Relaxed structures: Fm-3m CoSi2(111) on I4/mcm TiSb2(101)

7 cells of CoSi2(111) on 3 of TiSb2(101), with [1-21] along [010]; the film is strained by +2.7% and +0.9% in the plane and −1.0% along its normal. The learned potential PET-MAD placed the film on the substrate, for up to three pairs of terminations. DFT then relaxed up to 6 Å on each side of the interface, with the rest of the substrate held and the rest of the film rigid, and the same atoms of each slab alone.

The interface (28 Co, 36 Sb, 56 Si and 18 Ti atoms), relaxed in r2SCAN+rVV10:
138
Lattice="-4.0263 5.327 0 -8.5586 -10.654 0 0 0 38.4" pbc="T T F"
Sb -8.497 -5.022 7.367
Sb -6.986 0.305 7.367
Sb -1.449 0.305 7.367
Ti -11.342 -4.506 7.862
Ti -5.805 -4.506 7.862
Ti -4.295 0.821 7.862
Sb -5.949 -7.282 8.013
Sb -4.438 -1.955 8.013
Sb -2.927 3.372 8.013
Sb -8.839 -7.872 9.318
Sb -7.329 -2.545 9.318
Sb -5.818 2.782 9.318
Ti -7.278 -5.479 9.975
Ti -5.767 -0.152 9.975
Ti -0.23 -0.152 9.975
Sb -10.049 -4.726 10.372
Sb -4.512 -4.726 10.372
Sb -3.001 0.601 10.372
Sb -6.031 -7.48 11.671
Sb -4.521 -2.153 11.671
Sb -3.01 3.174 11.671
Ti -8.805 -6.669 12.088
Ti -7.294 -1.342 12.088
Ti -1.757 -1.342 12.088
Sb -8.773 -9.545 12.533
Sb -7.263 -4.218 12.533
Sb -5.752 1.109 12.533
Sb -10.353 -4.912 13.861
Sb -4.816 -4.912 13.861
Sb -3.306 0.415 13.861
Ti -10.308 -7.847 14.198
Ti -3.289 -2.463 14.327
Ti -8.793 -2.447 14.303
Sb -7.54 -6.966 14.668
Sb -6.036 -1.639 14.745
Sb -4.559 3.671 14.727
Sb -7.533 -4.388 16.046
Sb -9.065 -9.756 16.059
Sb -6.035 0.897 16.084
Ti -10.374 -3.643 16.433
Ti -3.291 1.8 16.438
Ti -4.797 -3.612 16.512
Sb -10.258 -6.462 16.562
Sb -8.829 -1.221 17.014
Sb -3.255 -1.149 17.01
Sb -7.76 -7.182 18.068
Sb -4.812 3.631 18.511
Sb -6.47 -1.908 18.612
Ti -4.76 0.481 18.726
Ti -6.371 -4.829 18.788
Sb -1.985 2.04 18.824
Sb -9.394 -4.427 18.885
Sb -3.512 -3.956 18.956
Ti -8.171 -9.818 19.338
Si -10.948 -6.289 20.688
Si -7.46 -7.694 20.756
Si -4.502 -5.549 20.78
Si -4.915 -1.654 20.804
Si -2 0.499 20.83
Si -5.466 2.105 20.788
Si -7.936 -3.99 20.955
Co -4.614 4.159 21.232
Co -9.69 -8.066 21.282
Co -10.204 -4.184 21.343
Co -7.127 -1.962 21.333
Co -4.163 0.362 21.315
Co -6.633 -5.718 21.413
Co -3.607 -3.409 21.431
Si -8.335 -9.791 22.132
Si -8.848 -6.023 22.128
Si -9.333 -2.183 22.146
Si -3.3 2.383 22.138
Si -5.754 -3.702 22.183
Si -2.779 -1.43 22.157
Si -6.335 0.08 22.152
Si -9.667 -8.049 23.637
Si -4.619 4.13 23.623
Si -6.638 -5.762 23.702
Si -10.166 -4.241 23.662
Si -3.617 -3.477 23.716
Si -7.139 -1.962 23.668
Si -4.131 0.332 23.662
Co -8.336 -9.821 24.374
Co -8.848 -6.025 24.391
Co -5.809 -3.72 24.433
Co -9.324 -2.216 24.405
Co -2.765 -1.428 24.4
Co -6.314 0.074 24.408
Co -3.292 2.376 24.39
Si -7.497 -7.784 25.129
Si -11.028 -6.248 25.132
Si -4.477 -5.498 25.135
Si -8.005 -3.985 25.129
Si -4.964 -1.678 25.133
Si -1.958 0.614 25.132
Si -5.473 2.12 25.132
Si -8.326 -9.8 26.699
Si -8.829 -5.995 26.699
Si -5.809 -3.712 26.699
Si -9.332 -2.19 26.699
Si -2.788 -1.429 26.699
Si -6.312 0.093 26.699
Si -3.291 2.377 26.699
Co -7.497 -7.762 27.429
Co -11.021 -6.24 27.429
Co -4.477 -5.479 27.429
Co -8 -3.957 27.429
Co -4.98 -1.674 27.429
Co -1.959 0.609 27.429
Co -5.483 2.131 27.429
Si -9.683 -8.005 28.171
Si -6.663 -5.722 28.171
Si -10.186 -4.2 28.171
Si -3.642 -3.439 28.171
Si -7.165 -1.917 28.171
Si -4.145 0.366 28.171
Si -4.648 4.171 28.171
Si -7.488 -7.768 29.731
Si -11.011 -6.246 29.731
Si -4.467 -5.485 29.731
Si -7.991 -3.963 29.731
Si -4.97 -1.68 29.731
Si -1.95 0.603 29.731
Si -5.473 2.125 29.731
Co -9.676 -8.015 30.459
Co -6.655 -5.732 30.459
Co -10.179 -4.21 30.459
Co -3.635 -3.449 30.459
Co -7.158 -1.927 30.459
Co -4.138 0.356 30.459
Co -4.641 4.161 30.459
Si -8.336 -9.787 31.059
Si -8.839 -5.981 31.059
Si -5.819 -3.698 31.059
Si -9.342 -2.177 31.059
Si -2.798 -1.416 31.059
Si -6.322 0.106 31.059
Si -3.301 2.39 31.059

The strained slab of Fm-3m CoSi2(111) alone (28 Co and 56 Si atoms), relaxed in r2SCAN+rVV10:
84
Lattice="-4.0263 5.327 0 -8.5586 -10.654 0 0 0 24" pbc="T T F"
Si -7.496 -7.838 6.871
Si -11.019 -6.316 6.871
Si -4.476 -5.554 6.871
Si -7.999 -4.032 6.871
Si -4.978 -1.75 6.871
Si -1.958 0.533 6.871
Si -5.481 2.055 6.871
Co -9.683 -8.083 7.484
Co -6.662 -5.8 7.484
Co -10.186 -4.278 7.484
Co -3.642 -3.517 7.484
Co -7.165 -1.995 7.484
Co -4.145 0.288 7.484
Co -4.648 4.093 7.484
Si -8.346 -9.851 8.193
Si -8.849 -6.045 8.193
Si -5.828 -3.762 8.193
Si -9.352 -2.24 8.193
Si -2.808 -1.48 8.193
Si -6.331 0.043 8.193
Si -3.311 2.326 8.193
Si -9.678 -8.091 9.753
Si -6.657 -5.808 9.753
Si -10.18 -4.286 9.753
Si -3.637 -3.525 9.753
Si -7.16 -2.003 9.753
Si -4.139 0.28 9.753
Si -4.642 4.085 9.753
Co -8.341 -9.861 10.495
Co -8.844 -6.056 10.495
Co -5.824 -3.773 10.495
Co -9.347 -2.251 10.495
Co -2.803 -1.49 10.495
Co -6.326 0.032 10.495
Co -3.306 2.315 10.495
Si -7.51 -7.824 11.202
Si -11.033 -6.302 11.202
Si -4.489 -5.541 11.202
Si -8.013 -4.019 11.202
Si -4.992 -1.736 11.202
Si -1.972 0.547 11.202
Si -5.495 2.069 11.202
Si -8.347 -9.846 12.781
Si -8.85 -6.041 12.781
Si -5.829 -3.758 12.781
Si -9.353 -2.236 12.781
Si -2.809 -1.475 12.781
Si -6.332 0.047 12.781
Si -3.312 2.33 12.781
Co -7.518 -7.808 13.51
Co -11.042 -6.286 13.51
Co -4.498 -5.525 13.51
Co -8.021 -4.003 13.51
Co -5.001 -1.72 13.51
Co -1.98 0.563 13.51
Co -5.503 2.085 13.51
Si -9.704 -8.051 14.252
Si -6.683 -5.768 14.252
Si -10.207 -4.246 14.252
Si -3.663 -3.485 14.252
Si -7.186 -1.963 14.252
Si -4.166 0.32 14.252
Si -4.669 4.125 14.252
Si -7.508 -7.814 15.813
Si -11.032 -6.293 15.813
Si -4.488 -5.532 15.813
Si -8.011 -4.009 15.813
Si -4.991 -1.726 15.813
Si -1.97 0.557 15.813
Si -5.494 2.079 15.813
Co -9.697 -8.062 16.541
Co -6.676 -5.779 16.541
Co -10.199 -4.257 16.541
Co -3.655 -3.496 16.541
Co -7.179 -1.974 16.541
Co -4.158 0.309 16.541
Co -4.661 4.114 16.541
Si -8.357 -9.833 17.141
Si -8.86 -6.028 17.141
Si -5.84 -3.745 17.141
Si -9.363 -2.223 17.141
Si -2.819 -1.462 17.141
Si -6.342 0.06 17.141
Si -3.322 2.343 17.141
